Relaxed structures: R-3m LiPb(11-20) on Fm-3m MgO(100)

3 cells of LiPb(11-20) on 6 of MgO(100), with [2-201] along [011]; the film is strained by +2.7% and −2.9% in the plane and +0.0% along its normal. The learned potential PET-MAD placed the film on the substrate, for up to three pairs of terminations. DFT then relaxed up to 6 Å on each side of the interface, with the rest of the substrate held and the rest of the film rigid, and the same atoms of each slab alone.

The interface (15 Li, 54 Mg, 54 O and 15 Pb atoms), relaxed in r2SCAN+rVV10:
138
Lattice="5.9181 0 0 0 8.8772 0 0 0 43.2" pbc="T T F"
Mg 2.956 0 6.811
Mg 5.915 0 6.811
O 1.477 1.479 6.795
O 4.436 1.479 6.795
Mg 2.956 2.959 6.811
Mg 5.915 2.959 6.811
O 1.477 4.438 6.795
O 4.436 4.438 6.795
Mg 2.956 5.918 6.811
Mg 5.915 5.918 6.811
O 1.477 7.397 6.795
O 4.436 7.397 6.795
O 2.956 -0.001 8.918
O 5.915 -0.001 8.918
Mg 1.477 1.479 8.899
Mg 4.436 1.479 8.899
O 2.956 2.958 8.918
O 5.915 2.958 8.918
Mg 1.477 4.439 8.899
Mg 4.436 4.439 8.899
O 2.956 5.918 8.918
O 5.915 5.918 8.918
Mg 1.477 7.397 8.899
Mg 4.436 7.397 8.899
Mg 2.957 0 10.994
Mg 5.916 0 10.994
O 1.478 1.479 11.011
O 4.437 1.479 11.011
Mg 2.957 2.959 10.994
Mg 5.916 2.959 10.994
O 1.478 4.438 11.011
O 4.437 4.438 11.011
Mg 2.957 5.918 10.994
Mg 5.916 5.918 10.994
O 1.478 7.397 11.011
O 4.437 7.397 11.011
O 0 0 13.094
O 2.959 0 13.094
Mg 1.48 1.48 13.094
Mg 4.439 1.48 13.094
O 0 2.959 13.094
O 2.959 2.959 13.094
Mg 1.48 4.439 13.094
Mg 4.439 4.439 13.094
O 0 5.918 13.094
O 2.959 5.918 13.094
Mg 1.48 7.398 13.094
Mg 4.439 7.398 13.094
Mg 0 0 15.186
Mg 2.959 0 15.186
O 1.48 1.48 15.186
O 4.439 1.48 15.186
Mg 0 2.959 15.186
Mg 2.959 2.959 15.186
O 1.48 4.439 15.186
O 4.439 4.439 15.186
Mg 0 5.918 15.186
Mg 2.959 5.918 15.186
O 1.48 7.398 15.186
O 4.439 7.398 15.186
O 0 0 17.279
O 2.959 0 17.279
Mg 1.48 1.48 17.279
Mg 4.439 1.48 17.279
O 0 2.959 17.279
O 2.959 2.959 17.279
Mg 1.48 4.439 17.279
Mg 4.439 4.439 17.279
O 0 5.918 17.279
O 2.959 5.918 17.279
Mg 1.48 7.398 17.279
Mg 4.439 7.398 17.279
Mg 0 0 19.376
Mg 2.959 0 19.379
O 1.48 1.478 19.377
O 4.439 1.476 19.379
Mg 0 2.959 19.379
Mg 2.96 2.958 19.378
O 1.48 4.436 19.378
O 4.438 4.441 19.378
Mg 0 5.918 19.38
Mg 2.958 5.919 19.378
O 1.479 7.402 19.379
O 4.438 7.4 19.377
O 0 0 21.484
O 2.959 0 21.497
Mg 1.482 1.483 21.477
Mg 4.44 1.482 21.479
O 2.971 2.947 21.473
O 5.909 2.951 21.477
Mg 1.481 4.44 21.48
Mg 4.437 4.437 21.479
O 0.009 5.926 21.477
O 2.946 5.931 21.473
Mg 1.478 7.395 21.479
Mg 4.435 7.395 21.477
O 1.48 1.476 23.522
O 4.425 4.427 23.548
O 1.492 4.451 23.549
O 4.437 7.402 23.522
Mg 2.959 0 23.615
Mg 5.918 0 23.56
Mg 0.031 2.99 23.592
Mg 2.94 2.972 23.579
Mg 2.977 5.906 23.579
Mg 5.886 5.888 23.591
O 4.459 1.483 23.764
O 1.458 7.394 23.764
Li 4.581 1.49 25.787
Li 1.333 7.385 25.787
Pb 1.781 1.562 26.678
Pb 4.133 7.3 26.677
Li 2.952 4.436 26.758
Pb 5.909 4.424 26.765
Pb 5.907 8.87 28.882
Pb 3.943 2.859 29.022
Pb 1.941 5.999 29.019
Li 4.873 5.829 29.248
Li 2.947 8.863 29.156
Li 1.01 3.021 29.25
Pb 1.969 1.477 31.661
Li 4.928 1.477 31.661
Li 2.955 4.436 31.661
Pb 5.914 4.436 31.661
Li 0.982 7.395 31.661
Pb 3.941 7.395 31.661
Li 2.955 0.003 34.104
Li 0.983 2.962 34.104
Li 4.928 5.921 34.104
Pb 5.917 0 34.185
Pb 3.944 2.959 34.185
Pb 1.972 5.918 34.185
Pb 1.97 1.484 36.62
Li 4.93 1.483 36.619
Li 2.957 4.442 36.619
Pb 5.915 4.443 36.62
Li 0.984 7.401 36.619
Pb 3.942 7.402 36.62

The strained slab of R-3m LiPb(11-20) alone (15 Li and 15 Pb atoms), relaxed in r2SCAN+rVV10:
30
Lattice="5.9181 0 0 0 8.8772 0 0 0 23.04" pbc="T T F"
Li 4.915 1.477 6.48
Li 2.943 4.436 6.48
Li 0.97 7.395 6.48
Pb 1.956 1.477 6.554
Pb 5.901 4.436 6.554
Pb 3.929 7.395 6.554
Pb 3.927 2.954 8.929
Pb 1.954 5.913 8.929
Pb 5.899 8.873 8.929
Li 0.967 2.954 9.056
Li 4.913 5.913 9.056
Li 2.94 8.872 9.056
Pb 1.955 1.474 11.519
Li 4.914 1.474 11.519
Li 2.941 4.433 11.519
Pb 5.901 4.433 11.519
Li 0.969 7.392 11.519
Pb 3.928 7.392 11.519
Li 2.942 0 13.962
Li 0.969 2.959 13.962
Pb 3.931 2.956 14.044
Pb 1.958 5.915 14.044
Li 4.914 5.918 13.962
Pb 5.904 8.874 14.044
Pb 1.956 1.481 16.478
Li 4.916 1.48 16.478
Li 2.944 4.439 16.478
Pb 5.902 4.44 16.478
Li 0.971 7.398 16.478
Pb 3.929 7.399 16.478
